Relaxed structures from a DFT study of the gas-phase reaction Al(CH3CH(CH3)O)(CH3)2 + Si(O)(OSiH3)3 → Al(CH3CH(CH2)O)(CH3)2 + Si(OH)(OSiH3)3; second reactant: a molecular model of a non-bridging oxygen, surface modeled: silica

They can include metastable forms and fragments. Learned potentials proposed many of the starting structures.

A free molecule (9 H, 4 O and 4 Si atoms, doublet), relaxed in ωB97X-D3(BJ):
17
pbc="F F F"
O 2.142 -0.597 0.041
Si 0.556 -0.088 -0.046
O 0.423 1.112 -1.115
Si -0.466 1.407 -2.474
H -0.089 2.752 -2.968
H -1.914 1.375 -2.149
H -0.165 0.385 -3.507
O -0.437 -1.276 -0.509
Si -0.768 -2.826 -0.052
H -0.213 -3.758 -1.062
H -0.164 -3.101 1.276
H -2.241 -2.983 0.02
O 0.234 0.374 1.465
Si 0.683 1.55 2.533
H 1.481 2.587 1.833
H 1.487 0.935 3.615
H -0.548 2.152 3.099

The reactants' complex (1 Al, 5 C, 22 H, 5 O and 4 Si atoms, doublet), relaxed in ωB97X-D3(BJ):
37
pbc="F F F"
Al -1.263 -1.626 -0.297
C -0.981 -2.296 2.009
H -0.484 -3.254 1.838
H -0.372 -1.415 2.234
H -2.031 -2.297 2.314
C -2.707 -2.86 -0.707
H -2.399 -3.908 -0.567
H -3.598 -2.672 -0.088
H -3.005 -2.742 -1.763
C 2.442 -1.637 0.25
H 1.968 -1.474 1.23
H 2.691 -2.706 0.161
H 3.376 -1.054 0.219
C 1.501 -1.226 -0.879
H 1.263 -0.152 -0.745
C 2.142 -1.399 -2.252
H 2.405 -2.456 -2.414
H 3.055 -0.789 -2.34
H 1.44 -1.094 -3.043
O 0.316 -1.991 -0.818
O -1.627 0.022 0.026
Si -0.93 1.344 0.585
O 0.272 0.935 1.617
Si 1.718 1.638 1.958
H 1.517 3.035 2.42
H 2.363 0.843 3.031
H 2.589 1.645 0.755
O -0.274 2.247 -0.609
Si 0.12 2.081 -2.194
H -0.46 0.828 -2.742
H -0.414 3.245 -2.941
H 1.597 2.039 -2.334
O -1.992 2.289 1.368
Si -2.45 3.858 1.209
H -2.965 4.115 -0.161
H -3.523 4.12 2.199
H -1.301 4.763 1.473
